Relaxed structures from a DFT study of the etch step (*Ge)2(*GeH)GeF + H2O(g) → (*Ge)2GeF(OH) + *GeH2 (H2O breaking the Ge-Ge dimer bond) on Ge(100)-(2×1), with one H on each dimer atom

They can include metastable forms, forms that only their symmetry keeps from distorting, and reference structures, such as a clean host or a free molecule. Many lattices were held, and may come from another functional. Learned potentials proposed many of the starting structures, and made any amorphous part.

A slab (1 F, 56 Ge, 25 H and 1 O atoms), relaxed in r2SCAN+rVV10 with the first 32 atoms held:
83
Lattice="11.3135 0 0 0 11.3135 0 0 0 27.5" pbc="T T F"
H 3.677 0.849 6.007
H 9.331 0.846 6
H 4.808 1.98 6.007
H 10.467 1.982 6
H 0.846 3.674 6
H 6.505 3.677 6.007
H 1.982 4.811 6
H 7.637 4.808 6.007
H 3.674 6.503 6
H 9.334 6.505 6.007
H 4.811 7.639 6
H 10.465 7.637 6.007
H 0.849 9.334 6.007
H 6.503 9.331 6
H 1.98 10.465 6.007
H 7.639 10.467 6
Ge 2.828 0 6.937
Ge 8.485 0 6.937
Ge 0 2.828 6.937
Ge 5.657 2.828 6.937
Ge 2.828 5.657 6.937
Ge 8.485 5.657 6.937
Ge 0 8.485 6.937
Ge 5.657 8.485 6.937
Ge 1.414 1.414 8.352
Ge 7.071 1.414 8.352
Ge 4.243 4.243 8.352
Ge 9.899 4.243 8.352
Ge 1.414 7.071 8.352
Ge 7.071 7.071 8.352
Ge 4.243 9.899 8.352
Ge 9.899 9.899 8.352
Ge 11.287 0.025 9.762
Ge 2.811 2.849 9.764
Ge 8.505 2.807 9.768
Ge 0.022 5.634 9.76
Ge 5.633 5.68 9.763
Ge 2.848 8.464 9.764
Ge 8.462 8.508 9.762
Ge 5.679 11.294 9.761
Ge 4.246 1.414 11.099
Ge 7.065 4.244 11.1
Ge 9.896 7.068 11.09
Ge 1.411 9.903 11.09
Ge 9.897 1.415 11.268
Ge 1.414 4.241 11.258
Ge 4.242 7.07 11.263
Ge 7.073 9.905 11.259
Ge 2.825 0.002 12.458
Ge 5.659 2.827 12.48
Ge 8.483 5.657 12.465
Ge -0.001 8.483 12.453
Ge 8.48 0 12.735
Ge 0.006 2.827 12.722
Ge 2.824 5.656 12.725
Ge 5.649 8.501 12.716
Ge 1.499 1.337 14.018
Ge 6.986 1.486 14.049
Ge 4.286 4.144 14.039
Ge 9.83 4.324 14.016
Ge 7.163 7.034 14.016
Ge 1.332 7.154 14.018
Ge 9.987 9.819 14.015
Ge 4.163 9.992 14.019
Ge 6.215 5.114 15.202
Ge 5.118 0.527 15.314
Ge 3.345 2.28 15.318
Ge 7.987 3.345 15.287
Ge 10.789 6.184 15.286
Ge 9.033 7.962 15.291
Ge 2.302 9.016 15.277
Ge 0.533 10.786 15.277
H 5.496 0.102 16.749
H 2.906 2.669 16.741
H 8.386 3.028 16.739
H 11.161 5.797 16.736
H 8.643 8.346 16.736
H 2.681 8.632 16.725
H 0.148 11.163 16.727
F 5.791 5.547 16.893
O 5.572 2.894 17.622
H 5.612 3.863 17.656
H 6.34 2.597 18.119

A slab (1 F, 56 Ge, 25 H and 1 O atoms), relaxed in r2SCAN+rVV10 with the first 32 atoms held:
83
Lattice="11.3135 0 0 0 11.3135 0 0 0 27.5" pbc="T T F"
H 3.677 0.849 6.007
H 9.331 0.846 6
H 4.808 1.98 6.007
H 10.467 1.982 6
H 0.846 3.674 6
H 6.505 3.677 6.007
H 1.982 4.811 6
H 7.637 4.808 6.007
H 3.674 6.503 6
H 9.334 6.505 6.007
H 4.811 7.639 6
H 10.465 7.637 6.007
H 0.849 9.334 6.007
H 6.503 9.331 6
H 1.98 10.465 6.007
H 7.639 10.467 6
Ge 2.828 0 6.937
Ge 8.485 0 6.937
Ge 0 2.828 6.937
Ge 5.657 2.828 6.937
Ge 2.828 5.657 6.937
Ge 8.485 5.657 6.937
Ge 0 8.485 6.937
Ge 5.657 8.485 6.937
Ge 1.414 1.414 8.352
Ge 7.071 1.414 8.352
Ge 4.243 4.243 8.352
Ge 9.899 4.243 8.352
Ge 1.414 7.071 8.352
Ge 7.071 7.071 8.352
Ge 4.243 9.899 8.352
Ge 9.899 9.899 8.352
Ge 11.289 0.025 9.761
Ge 2.824 2.848 9.765
Ge 8.512 2.802 9.766
Ge 0.004 5.643 9.759
Ge 5.627 5.687 9.762
Ge 2.847 8.467 9.765
Ge 8.468 8.489 9.765
Ge 5.671 11.31 9.758
Ge 4.27 1.44 11.133
Ge 7.069 4.25 11.083
Ge 9.879 7.047 11.135
Ge 1.413 9.907 11.094
Ge 1.413 4.25 11.217
Ge 7.066 9.902 11.214
Ge 9.904 1.414 11.269
Ge 4.239 7.076 11.268
Ge 2.833 0.009 12.461
Ge 5.702 2.871 12.517
Ge 8.45 5.614 12.518
Ge 11.311 8.485 12.462
Ge 0.032 2.849 12.693
Ge 2.789 5.658 12.698
Ge 5.656 8.53 12.695
Ge 8.464 11.286 12.69
Ge 1.495 1.344 14.012
Ge 7.021 1.463 14.026
Ge 4.242 4.148 14.011
Ge 9.856 4.293 14.026
Ge 7.168 7.076 14.005
Ge 1.334 7.163 14.025
Ge 9.981 9.834 14.007
Ge 4.154 9.986 14.025
Ge 5.136 0.526 15.287
Ge 3.351 2.278 15.308
Ge 5.567 5.745 15.287
Ge 10.793 6.181 15.285
Ge 9.045 7.971 15.293
Ge 2.294 9.023 15.291
Ge 0.531 10.793 15.266
Ge 8.587 2.731 15.397
F 4.399 6.995 15.787
H 9.608 1.708 15.928
H 7.914 3.402 16.592
H 5.511 0.145 16.738
H 11.165 5.811 16.739
H 8.645 8.343 16.741
H 0.135 11.184 16.709
H 2.97 2.674 16.751
H 2.62 8.694 16.759
O 6.064 5.066 16.86
H 6.409 5.75 17.447

A slab (1 F, 56 Ge, 25 H and 1 O atoms), relaxed in r2SCAN+rVV10 with the first 32 atoms held:
83
Lattice="11.3135 0 0 0 11.3135 0 0 0 27.5" pbc="T T F"
H 3.677 0.849 6.007
H 9.331 0.846 6
H 4.808 1.98 6.007
H 10.467 1.982 6
H 0.846 3.674 6
H 6.505 3.677 6.007
H 1.982 4.811 6
H 7.637 4.808 6.007
H 3.674 6.503 6
H 9.334 6.505 6.007
H 4.811 7.639 6
H 10.465 7.637 6.007
H 0.849 9.334 6.007
H 6.503 9.331 6
H 1.98 10.465 6.007
H 7.639 10.467 6
Ge 2.828 0 6.937
Ge 8.485 0 6.937
Ge 0 2.828 6.937
Ge 5.657 2.828 6.937
Ge 2.828 5.657 6.937
Ge 8.485 5.657 6.937
Ge 0 8.485 6.937
Ge 5.657 8.485 6.937
Ge 1.414 1.414 8.352
Ge 7.071 1.414 8.352
Ge 4.243 4.243 8.352
Ge 9.899 4.243 8.352
Ge 1.414 7.071 8.352
Ge 7.071 7.071 8.352
Ge 4.243 9.899 8.352
Ge 9.899 9.899 8.352
Ge 11.292 0.02 9.764
Ge 8.507 2.806 9.768
Ge 2.81 2.85 9.764
Ge 0.022 5.634 9.761
Ge 5.635 5.677 9.763
Ge 2.851 8.461 9.765
Ge 8.462 8.508 9.763
Ge 5.679 11.294 9.761
Ge 4.245 1.414 11.097
Ge 7.069 4.242 11.1
Ge 9.898 7.069 11.091
Ge 1.416 9.898 11.094
Ge 9.9 1.412 11.266
Ge 1.414 4.241 11.258
Ge 4.246 7.066 11.265
Ge 7.072 9.904 11.259
Ge 5.661 2.824 12.478
Ge 8.488 5.655 12.466
Ge 0.002 8.48 12.458
Ge 2.829 11.312 12.459
Ge 0.008 2.825 12.722
Ge 2.825 5.654 12.725
Ge 5.652 8.499 12.719
Ge 8.485 11.311 12.733
Ge 1.503 1.334 14.017
Ge 6.99 1.484 14.045
Ge 4.288 4.139 14.036
Ge 9.832 4.319 14.018
Ge 7.17 7.035 14.017
Ge 1.338 7.152 14.021
Ge 9.989 9.817 14.02
Ge 4.168 9.991 14.023
Ge 6.222 5.109 15.19
Ge 5.125 0.527 15.315
Ge 3.348 2.277 15.32
Ge 7.991 3.338 15.287
Ge 10.795 6.18 15.287
Ge 9.039 7.959 15.297
Ge 2.307 9.015 15.282
Ge 0.539 10.784 15.279
H 5.502 0.099 16.748
H 2.908 2.668 16.742
H 8.379 3.02 16.74
H 11.173 5.798 16.736
H 8.647 8.341 16.742
H 2.684 8.633 16.732
H 0.154 11.165 16.728
F 5.807 5.545 16.883
O 5.554 2.911 17.647
H 5.611 3.88 17.674
H 6.242 2.604 18.244

A slab (1 F, 56 Ge, 25 H and 1 O atoms), relaxed in r2SCAN+rVV10 with the first 32 atoms held:
83
Lattice="11.3135 0 0 0 11.3135 0 0 0 27.5" pbc="T T F"
H 3.677 0.849 6.007
H 9.331 0.846 6
H 4.808 1.98 6.007
H 10.467 1.982 6
H 0.846 3.674 6
H 6.505 3.677 6.007
H 1.982 4.811 6
H 7.637 4.808 6.007
H 3.674 6.503 6
H 9.334 6.505 6.007
H 4.811 7.639 6
H 10.465 7.637 6.007
H 0.849 9.334 6.007
H 6.503 9.331 6
H 1.98 10.465 6.007
H 7.639 10.467 6
Ge 2.828 0 6.937
Ge 8.485 0 6.937
Ge 0 2.828 6.937
Ge 5.657 2.828 6.937
Ge 2.828 5.657 6.937
Ge 8.485 5.657 6.937
Ge 0 8.485 6.937
Ge 5.657 8.485 6.937
Ge 1.414 1.414 8.352
Ge 7.071 1.414 8.352
Ge 4.243 4.243 8.352
Ge 9.899 4.243 8.352
Ge 1.414 7.071 8.352
Ge 7.071 7.071 8.352
Ge 4.243 9.899 8.352
Ge 9.899 9.899 8.352
Ge 11.292 0.021 9.761
Ge 2.826 2.845 9.765
Ge 8.513 2.801 9.765
Ge 0.005 5.642 9.758
Ge 5.629 5.685 9.761
Ge 2.849 8.463 9.765
Ge 8.469 8.487 9.766
Ge 5.672 11.308 9.758
Ge 4.271 1.435 11.134
Ge 7.07 4.246 11.083
Ge 9.879 7.045 11.135
Ge 1.413 9.9 11.093
Ge 1.413 4.247 11.215
Ge 7.067 9.9 11.216
Ge 9.904 1.409 11.267
Ge 4.243 7.074 11.267
Ge 2.834 0.002 12.461
Ge 5.708 2.863 12.516
Ge 8.453 5.608 12.518
Ge 11.312 8.481 12.463
Ge 0.032 2.845 12.689
Ge 2.792 5.656 12.694
Ge 5.659 8.524 12.696
Ge 8.469 11.282 12.69
Ge 1.492 1.337 14.006
Ge 7.025 1.456 14.026
Ge 4.245 4.143 14.005
Ge 9.859 4.289 14.026
Ge 7.168 7.068 14.008
Ge 1.335 7.159 14.026
Ge 9.977 9.823 14.008
Ge 4.156 9.98 14.026
Ge 5.137 0.522 15.286
Ge 3.349 2.272 15.3
Ge 5.58 5.728 15.3
Ge 10.793 6.178 15.286
Ge 9.042 7.964 15.299
Ge 2.292 9.022 15.293
Ge 0.527 10.787 15.262
Ge 8.582 2.732 15.396
H 9.6 1.712 15.939
F 4.4 6.937 15.866
H 7.903 3.412 16.583
H 5.508 0.148 16.74
H 2.973 2.671 16.745
H 11.166 5.807 16.74
H 8.645 8.342 16.744
H 0.134 11.179 16.706
H 2.62 8.696 16.763
O 6.16 5.105 16.871
H 5.823 5.672 17.576

A slab (1 F, 56 Ge, 25 H and 1 O atoms), relaxed in r2SCAN+rVV10 with the first 32 atoms held:
83
Lattice="11.3135 0 0 0 11.3135 0 0 0 27.5" pbc="T T F"
H 3.677 0.849 6.007
H 9.331 0.846 6
H 4.808 1.98 6.007
H 10.467 1.982 6
H 0.846 3.674 6
H 6.505 3.677 6.007
H 1.982 4.811 6
H 7.637 4.808 6.007
H 3.674 6.503 6
H 9.334 6.505 6.007
H 4.811 7.639 6
H 10.465 7.637 6.007
H 0.849 9.334 6.007
H 6.503 9.331 6
H 1.98 10.465 6.007
H 7.639 10.467 6
Ge 2.828 0 6.937
Ge 8.485 0 6.937
Ge 0 2.828 6.937
Ge 5.657 2.828 6.937
Ge 2.828 5.657 6.937
Ge 8.485 5.657 6.937
Ge 0 8.485 6.937
Ge 5.657 8.485 6.937
Ge 1.414 1.414 8.352
Ge 7.071 1.414 8.352
Ge 4.243 4.243 8.352
Ge 9.899 4.243 8.352
Ge 1.414 7.071 8.352
Ge 7.071 7.071 8.352
Ge 4.243 9.899 8.352
Ge 9.899 9.899 8.352
Ge 11.291 0.023 9.761
Ge 2.826 2.845 9.766
Ge 8.513 2.801 9.765
Ge 0.005 5.642 9.758
Ge 5.629 5.685 9.762
Ge 2.849 8.464 9.765
Ge 8.469 8.487 9.766
Ge 5.673 11.308 9.759
Ge 4.271 1.435 11.135
Ge 7.069 4.245 11.084
Ge 9.88 7.043 11.134
Ge 1.413 9.902 11.093
Ge 1.413 4.247 11.216
Ge 7.068 9.899 11.217
Ge 9.904 1.411 11.268
Ge 4.24 7.072 11.268
Ge 2.834 0.002 12.462
Ge 5.707 2.862 12.519
Ge 8.452 5.607 12.517
Ge 11.312 8.481 12.461
Ge 0.03 2.848 12.691
Ge 2.79 5.654 12.697
Ge 5.659 8.522 12.697
Ge 8.469 11.282 12.691
Ge 1.488 1.335 14.006
Ge 7.025 1.455 14.028
Ge 4.249 4.148 14.008
Ge 9.857 4.29 14.03
Ge 7.174 7.071 14.008
Ge 1.334 7.158 14.025
Ge 9.978 9.823 14.008
Ge 4.155 9.979 14.027
Ge 5.135 0.522 15.286
Ge 3.347 2.273 15.295
Ge 5.583 5.745 15.293
Ge 10.791 6.18 15.287
Ge 9.043 7.968 15.304
Ge 2.294 9.018 15.293
Ge 0.528 10.785 15.264
Ge 8.587 2.725 15.399
F 4.337 6.908 15.815
H 9.608 1.703 15.931
H 7.912 3.4 16.591
H 5.506 0.15 16.74
H 2.973 2.671 16.742
H 11.169 5.807 16.739
H 8.644 8.346 16.747
H 0.135 11.18 16.707
H 2.621 8.692 16.762
O 6.243 5.225 16.867
H 5.537 5.12 17.516

A slab (1 F, 56 Ge, 25 H and 1 O atoms), relaxed in r2SCAN+rVV10 with the first 32 atoms held:
83
Lattice="11.3135 0 0 0 11.3135 0 0 0 27.5" pbc="T T F"
H 3.677 0.849 6.007
H 9.331 0.846 6
H 4.808 1.98 6.007
H 10.467 1.982 6
H 0.846 3.674 6
H 6.505 3.677 6.007
H 1.982 4.811 6
H 7.637 4.808 6.007
H 3.674 6.503 6
H 9.334 6.505 6.007
H 4.811 7.639 6
H 10.465 7.637 6.007
H 0.849 9.334 6.007
H 6.503 9.331 6
H 1.98 10.465 6.007
H 7.639 10.467 6
Ge 2.828 0 6.937
Ge 8.485 0 6.937
Ge 0 2.828 6.937
Ge 5.657 2.828 6.937
Ge 2.828 5.657 6.937
Ge 8.485 5.657 6.937
Ge 0 8.485 6.937
Ge 5.657 8.485 6.937
Ge 1.414 1.414 8.352
Ge 7.071 1.414 8.352
Ge 4.243 4.243 8.352
Ge 9.899 4.243 8.352
Ge 1.414 7.071 8.352
Ge 7.071 7.071 8.352
Ge 4.243 9.899 8.352
Ge 9.899 9.899 8.352
Ge 11.291 0.022 9.761
Ge 2.825 2.846 9.765
Ge 8.513 2.801 9.765
Ge 0.005 5.642 9.759
Ge 5.628 5.685 9.763
Ge 2.849 8.464 9.766
Ge 8.468 8.488 9.766
Ge 5.671 11.309 9.759
Ge 4.268 1.435 11.133
Ge 7.07 4.245 11.083
Ge 9.879 7.045 11.134
Ge 1.412 9.901 11.094
Ge 1.414 4.249 11.217
Ge 7.064 9.899 11.217
Ge 9.903 1.411 11.267
Ge 4.241 7.074 11.27
Ge 2.833 0.003 12.461
Ge 5.7 2.867 12.515
Ge 8.447 5.613 12.517
Ge 11.31 8.48 12.462
Ge 0.035 2.843 12.69
Ge 2.791 5.655 12.699
Ge 5.658 8.523 12.701
Ge 8.47 11.279 12.689
Ge 1.491 1.335 14.01
Ge 7.007 1.444 14.018
Ge 4.25 4.149 14.013
Ge 9.869 4.306 14.02
Ge 7.165 7.066 14.014
Ge 1.334 7.16 14.026
Ge 9.978 9.822 14.01
Ge 4.151 9.979 14.026
Ge 5.124 0.521 15.292
Ge 3.345 2.279 15.301
Ge 5.568 5.746 15.32
Ge 10.792 6.189 15.294
Ge 9.035 7.969 15.304
Ge 2.293 9.02 15.296
Ge 0.526 10.787 15.266
Ge 8.593 2.719 15.361
F 4.358 6.954 15.77
H 9.597 1.715 15.954
H 7.936 3.373 16.593
H 5.511 0.148 16.742
H 2.965 2.67 16.746
H 11.166 5.803 16.743
H 8.64 8.346 16.748
H 0.13 11.183 16.707
H 2.622 8.691 16.763
H 6.715 4.579 16.965
O 6.041 5.273 16.966

A slab (1 F, 56 Ge, 25 H and 1 O atoms), relaxed in r2SCAN+rVV10 with the first 32 atoms held:
83
Lattice="11.3135 0 0 0 11.3135 0 0 0 27.5" pbc="T T F"
H 3.677 0.848 6.007
H 9.331 0.846 6
H 4.808 1.98 6.007
H 10.467 1.982 6
H 0.846 3.674 6
H 6.505 3.677 6.007
H 1.982 4.811 6
H 7.637 4.808 6.007
H 3.674 6.503 6
H 9.334 6.505 6.007
H 4.811 7.639 6
H 10.465 7.637 6.007
H 0.848 9.334 6.007
H 6.503 9.331 6
H 1.98 10.465 6.007
H 7.639 10.467 6
Ge 2.828 0 6.937
Ge 8.485 0 6.937
Ge 0 2.828 6.937
Ge 5.657 2.828 6.937
Ge 2.828 5.657 6.937
Ge 8.485 5.657 6.937
Ge 0 8.485 6.937
Ge 5.657 8.485 6.937
Ge 1.414 1.414 8.352
Ge 7.071 1.414 8.352
Ge 4.243 4.243 8.352
Ge 9.899 4.243 8.352
Ge 1.414 7.071 8.352
Ge 7.071 7.071 8.352
Ge 4.243 9.899 8.352
Ge 9.899 9.899 8.352
Ge 11.291 0.022 9.764
Ge 2.827 2.845 9.766
Ge 8.514 2.8 9.767
Ge 0.006 5.641 9.76
Ge 5.629 5.685 9.764
Ge 2.849 8.465 9.766
Ge 8.468 8.487 9.767
Ge 5.672 11.309 9.759
Ge 4.27 1.435 11.136
Ge 7.068 4.244 11.086
Ge 9.879 7.044 11.136
Ge 1.414 9.902 11.098
Ge 1.415 4.246 11.216
Ge 7.066 9.899 11.216
Ge 9.904 1.409 11.272
Ge 4.242 7.074 11.27
Ge 2.836 0.003 12.467
Ge 5.705 2.862 12.522
Ge 8.45 5.61 12.519
Ge 11.31 8.481 12.465
Ge 0.032 2.847 12.692
Ge 2.789 5.656 12.697
Ge 5.658 8.526 12.7
Ge 8.463 11.281 12.693
Ge 1.49 1.336 14.012
Ge 7.019 1.454 14.034
Ge 4.238 4.14 14.009
Ge 9.856 4.288 14.028
Ge 7.167 7.069 14.009
Ge 1.334 7.158 14.029
Ge 9.978 9.826 14.012
Ge 4.155 9.98 14.032
Ge 5.132 0.521 15.297
Ge 3.344 2.272 15.311
Ge 5.569 5.729 15.285
Ge 10.793 6.173 15.29
Ge 9.043 7.963 15.3
Ge 2.294 9.018 15.297
Ge 0.528 10.786 15.269
Ge 8.605 2.707 15.394
F 4.407 6.974 15.811
H 9.639 1.674 15.877
H 7.965 3.348 16.623
H 5.507 0.143 16.749
H 11.166 5.801 16.744
H 8.641 8.336 16.747
H 0.135 11.178 16.713
H 2.965 2.674 16.753
O 6.087 5.024 16.838
H 2.62 8.69 16.766
H 6.468 5.69 17.422
